Relaxed structures: RaB2SnO6

In RaB2SnO6, one O atom in 18 was replaced by N, P or S. All runs used one cell of 30 atoms, in which the atoms and the lattice relaxed.

RaB2SnO6 (R-3), relaxed in HSE06:
{"group": "R-3", "cell": {"a": 5.067, "c": 18.045}, "sites": [["B", "6c", 0, 0, 0.2299], ["O", "18f", 0.0328, 0.443, 0.9006], ["Ra", "3a", 0, 0, 0], ["Sn", "3b", 0, 0, 0.5]]}

N substituting for O in RaB2SnO6 (R-3), 1 in 18, spin-polarized, relaxed in HSE06:
30
Lattice="2.552 -1.4571 -6.0348 -5.0664 2.9268 -6.0218 0.0162 8.796 -0.0061" pbc="T T T"
O -2.876 6.021 -10.259
O -1.171 7.674 -10.265
B -2.501 7.34 -10.181
Sn -2.503 4.409 -9.051
Sn 0.002 0.016 -9.043
O -4.103 4.864 -7.851
B 0.019 5.863 -7.903
O 0.411 7.176 -7.881
B -2.507 10.248 -7.882
O -2.173 2.782 -7.85
O 0.972 4.877 -7.813
O -1.313 5.529 -7.813
O -1.529 9.285 -7.799
O -3.821 9.864 -7.759
Ra -2.558 7.344 -6.063
Ra 0.022 2.937 -6.04
O 1.351 0.432 -4.32
N -0.253 7.477 -4.295
B 0.03 0.077 -4.19
O -0.97 1.009 -4.231
O -2.962 3.08 -4.207
O -1.194 4.665 -4.185
O -3.45 5.407 -4.202
O 1.614 5.399 -4.209
B -2.534 4.383 -4.133
Sn 0.006 5.851 -3
B 0.002 2.918 -1.88
O -1.324 2.573 -1.79
O 0.373 4.239 -1.793
Ra 0.002 8.783 -0.041

N substituting for O in RaB2SnO6 (R-3), 1 in 18, spin-polarized, relaxed in PBEsol:
30
Lattice="2.5546 -1.455 -6.0058 -5.0576 2.9213 -5.9868 0.0184 8.7845 -0.0055" pbc="T T T"
O -2.9 6.01 -10.212
O -1.146 7.626 -10.208
B -2.491 7.326 -10.125
Sn 0.007 0.016 -8.992
Sn -2.491 4.402 -8.994
B 0.029 5.857 -7.862
O -2.122 2.771 -7.793
O -4.113 4.825 -7.794
O 0.957 4.839 -7.768
O -1.317 5.559 -7.757
O 0.46 7.165 -7.835
B -2.499 10.232 -7.834
O -1.54 9.238 -7.743
O -3.831 9.895 -7.717
Ra 0.03 2.935 -6.006
Ra -2.543 7.33 -6.015
Ra 2.547 7.317 -6.037
O 1.361 0.411 -4.306
N -0.252 7.464 -4.306
B 0.026 0.07 -4.177
O -0.963 1.024 -4.228
O -2.996 3.077 -4.187
O -1.176 4.622 -4.171
O -3.425 5.427 -4.181
O 1.634 5.417 -4.202
B -2.529 4.376 -4.106
Sn 0.007 5.854 -2.996
B 0.008 2.918 -1.873
O -1.333 2.609 -1.776
O 0.416 4.235 -1.785

P substituting for O in RaB2SnO6 (R-3), 1 in 18, spin-polarized, relaxed in HSE06:
30
Lattice="2.3736 -1.4807 -6.0975 -5.2732 2.9595 -6.3218 0.0193 8.9145 0.001" pbc="T T T"
O -3.049 6.085 -10.599
B -2.705 7.415 -10.459
O -1.372 7.766 -10.533
Sn -2.728 4.491 -9.319
Sn -0.28 0.013 -9.245
O 0.209 7.238 -8.207
O -2.539 2.807 -8.077
O -4.362 5.022 -8.14
O -1.583 5.633 -8.067
B -0.235 5.955 -8.118
O -4.126 9.937 -8.069
B -2.815 10.367 -8.15
O -1.825 9.421 -8.031
O 0.689 4.955 -7.902
Ra -3.144 7.384 -6.499
Ra -5.195 2.943 -6.42
Ra -0.203 3.023 -6.24
P -0.531 7.496 -4.833
O -3.137 3.094 -4.357
B 0.023 0.317 -4.286
O 1.367 0.471 -4.279
O -3.475 5.456 -4.345
O -0.882 1.306 -4.196
B -2.628 4.371 -4.237
O -1.276 4.532 -4.165
O 1.605 5.421 -4.137
Sn -0.113 5.867 -3.044
B -0.166 2.92 -1.909
O -1.453 2.481 -1.783
O 0.07 4.278 -1.792

S substituting for O in RaB2SnO6 (R-3), 1 in 18, relaxed in HSE06:
30
Lattice="2.3649 -1.4899 -6.0612 -5.2749 2.9796 -6.294 -0.0059 8.9287 0" pbc="T T T"
O -3.083 6.082 -10.541
O -1.413 7.776 -10.469
B -2.741 7.412 -10.407
Sn -2.751 4.496 -9.252
Sn -0.287 0.008 -9.195
O -4.38 5.037 -8.078
B -0.244 5.978 -8.082
O 0.165 7.276 -8.109
O -4.172 10.022 -8.108
B -2.843 10.407 -8.128
O -2.515 2.823 -8.022
O -1.586 5.636 -8.02
O -1.879 9.434 -8
O 0.694 4.981 -7.906
Ra -3.113 7.388 -6.423
Ra -0.215 3.042 -6.215
S -0.568 7.522 -4.768
B 0.003 0.285 -4.263
O -3.103 3.107 -4.342
O -3.506 5.46 -4.34
O 1.34 0.431 -4.208
O -0.899 1.276 -4.213
B -2.636 4.398 -4.229
O -1.283 4.602 -4.178
O 1.564 5.395 -4.141
Sn -0.106 5.873 -3.044
B -0.169 2.93 -1.888
O -1.466 2.514 -1.787
O 0.079 4.288 -1.779
Ra 0.012 8.905 -0.045

S substituting for O in RaB2SnO6 (R-3), 1 in 18, relaxed in PBEsol:
30
Lattice="2.3603 -1.4907 -6.0088 -5.2761 2.9796 -6.2436 -0.0106 8.9223 0.0009" pbc="T T T"
O -3.132 6.079 -10.475
O -1.407 7.728 -10.388
B -2.752 7.406 -10.328
Sn -2.755 4.496 -9.172
Sn -0.307 8.927 -9.116
B -2.851 10.404 -8.054
O -4.39 5.024 -7.988
O -1.608 5.679 -7.951
B -0.25 5.976 -8.017
O 0.205 7.266 -8.036
O -4.194 10.05 -8.034
O -2.479 2.823 -7.934
O -1.909 9.402 -7.917
O 0.663 4.951 -7.832
Ra -3.135 7.379 -6.37
Ra -0.209 3.031 -6.164
S -0.59 7.518 -4.753
O -3.146 3.108 -4.317
O -3.487 5.483 -4.318
B 0.004 0.278 -4.23
O 1.354 0.39 -4.172
O -0.877 1.3 -4.171
B -2.64 4.394 -4.199
O -1.275 4.563 -4.152
O 1.581 5.423 -4.118
Sn -0.113 5.877 -3.028
B -0.173 2.931 -1.866
O 0.081 4.293 -1.755
O -1.478 2.519 -1.748
Ra -0.001 8.903 -0.048
